Relaxed structures from a DFT study of a free-standing (011) film of 8 cation layers cut from monoclinic (P21/c) Hf0.5Zr0.5O2; Hf and Zr in alternate planes, with 3 × (O replaced by 2 F) on each face per 38 Å² cell

They can include metastable forms, forms that only their symmetry keeps from distorting, and reference structures, such as a clean host or a free molecule. Many lattices were held, and may come from another functional. Learned potentials proposed many of the starting structures, and made any amorphous part.

A film (12 F, 8 Hf, 26 O and 8 Zr atoms), relaxed in r2SCAN+rVV10:
54
Lattice="5.1073 0 0 0.8419 7.3607 0 0 0 30.6" pbc="T T F"
F 2.082 4.803 7.015
F 1.034 0.649 7.289
F 2.985 2.396 8.126
F 4.279 7.283 8.718
Zr 2.156 4.183 8.785
Hf 1.652 0.933 9.036
O 0.704 2.777 9.025
F 1.53 6.28 9.067
O 3.901 4.647 9.718
F 2.783 2.22 10.502
Zr 4.973 6.341 10.506
O 0.125 0.92 10.643
Hf 4.732 2.992 10.771
O 1.092 4.565 10.862
O 3.199 7.088 10.98
O 3.59 3.825 12.34
Zr 1.355 0.593 12.54
O 5.694 6.457 12.495
O 0.718 2.643 12.568
Hf 1.788 4.606 12.872
O 3.14 1.165 13.373
O 2.867 6.187 13.606
Zr 4.238 2.778 14.109
O 5.316 4.721 14.377
Hf 4.668 6.765 14.408
O 0.284 0.909 14.506
O 2.437 3.578 14.642
O 2.707 0.145 15.973
O 4.888 2.821 16.162
Zr 1.348 4.339 16.234
O 5.801 6.399 16.255
Hf 0.927 0.961 16.537
O 3.172 4.877 17.023
O 2.054 2.541 17.261
Zr 4.217 6.492 17.772
O 4.465 1.115 18.07
Hf 3.819 3.143 18.1
O 5.429 4.633 18.167
O 2.394 7.248 18.274
O 2.807 4.008 19.643
O 4.918 6.528 19.806
Zr 0.456 0.76 19.879
O 5.057 2.84 19.991
F 2.446 1.502 20.065
Hf 1.036 4.755 20.132
O 2.122 6.417 20.905
O 4.463 0.964 21.628
Zr 3.511 2.808 21.6
F 4.511 4.84 21.578
Hf 3.868 6.9 21.804
F 1.683 3.797 21.894
F 2.122 1.275 22.424
F 4.031 3.105 23.375
F 3.947 6.314 23.585

A film (12 F, 8 Hf, 26 O and 8 Zr atoms), relaxed in r2SCAN+rVV10:
54
Lattice="5.1073 0 0 0.8419 7.3607 0 0 0 30.6" pbc="T T F"
F 2.082 4.812 7.003
F 1.033 0.659 7.276
F 2.982 2.408 8.117
F 4.275 7.295 8.701
Zr 2.149 4.194 8.773
Hf 1.648 0.946 9.024
O 0.697 2.789 9.013
F 1.523 6.29 9.054
O 3.894 4.659 9.708
F 2.774 2.235 10.491
Zr 4.966 6.352 10.49
O 0.117 0.933 10.63
Hf 4.724 3.004 10.762
O 1.084 4.575 10.851
O 3.194 7.106 10.959
O 3.579 3.834 12.331
Zr 1.348 0.604 12.521
O 5.686 6.468 12.478
O 0.709 2.655 12.561
Hf 1.776 4.618 12.864
O 3.126 1.178 13.367
O 2.864 6.199 13.577
Zr 4.226 2.79 14.1
O 5.307 4.736 14.369
Hf 4.657 6.77 14.393
O 0.273 0.908 14.487
O 2.432 3.604 14.643
O 2.7 0.124 15.956
O 4.881 2.83 16.138
Zr 1.332 4.328 16.242
O 5.804 6.393 16.266
Hf 0.919 0.978 16.5
O 3.138 4.881 17.072
O 2.049 2.532 17.233
Zr 4.243 6.482 17.758
O 4.482 1.122 18.031
Hf 3.778 3.139 18.147
O 5.381 4.601 18.209
O 2.434 7.308 18.256
O 2.716 3.889 19.665
Zr 0.528 0.72 19.795
O 4.969 6.587 19.766
O 5.049 2.728 20.06
F 2.547 1.38 20.202
Hf 0.939 4.74 20.222
O 2.119 6.398 20.873
O 4.487 4.83 21.565
F 4.592 0.809 21.745
Zr 3.554 2.916 21.674
Hf 3.813 6.74 21.839
F 1.768 3.855 21.995
F 2.332 1.286 22.531
F 4.343 2.891 23.376
F 3.425 6.211 23.597

A film (12 F, 8 Hf, 26 O and 8 Zr atoms), relaxed in r2SCAN+rVV10:
54
Lattice="5.1073 0 0 0.8419 7.3607 0 0 0 30.6" pbc="T T F"
F 2.696 4.933 7.017
F 0.703 0.855 7.306
F 2.731 2.422 7.991
F 4.191 7.26 8.607
Zr 2.22 4.377 8.745
F 0.552 2.934 8.917
Hf 1.602 0.857 8.957
O 1.53 6.287 9.062
O 3.898 4.698 9.751
F 2.688 2.366 10.336
Zr 5.072 6.378 10.403
O 0.13 1.05 10.564
Hf 4.657 3.047 10.843
O 1.041 4.52 10.89
O 3.283 7.242 10.941
O 3.535 3.774 12.348
O 5.732 6.503 12.446
Zr 1.392 0.61 12.483
O 0.688 2.649 12.598
Hf 1.757 4.628 12.88
O 3.136 1.187 13.397
O 2.897 6.195 13.544
Zr 4.239 2.77 14.138
O 5.305 4.74 14.357
Hf 4.677 6.785 14.39
O 0.284 0.912 14.519
O 2.438 3.612 14.652
O 2.705 0.129 15.961
O 4.892 2.834 16.17
Zr 1.352 4.346 16.238
O 5.803 6.397 16.253
Hf 0.933 0.96 16.534
O 3.169 4.877 17.04
O 2.062 2.539 17.256
Zr 4.221 6.493 17.768
O 4.467 1.116 18.065
Hf 3.82 3.145 18.107
O 5.43 4.634 18.173
O 2.399 7.251 18.272
O 2.806 4.003 19.651
O 4.917 6.53 19.804
Zr 0.454 0.76 19.877
O 5.057 2.84 19.992
F 2.447 1.499 20.064
Hf 1.035 4.757 20.136
O 2.121 6.419 20.901
O 4.462 0.964 21.629
Zr 3.508 2.808 21.6
F 4.512 4.845 21.579
Hf 3.863 6.902 21.803
F 1.681 3.8 21.898
F 2.119 1.281 22.421
F 4.027 3.111 23.375
F 3.905 6.309 23.583
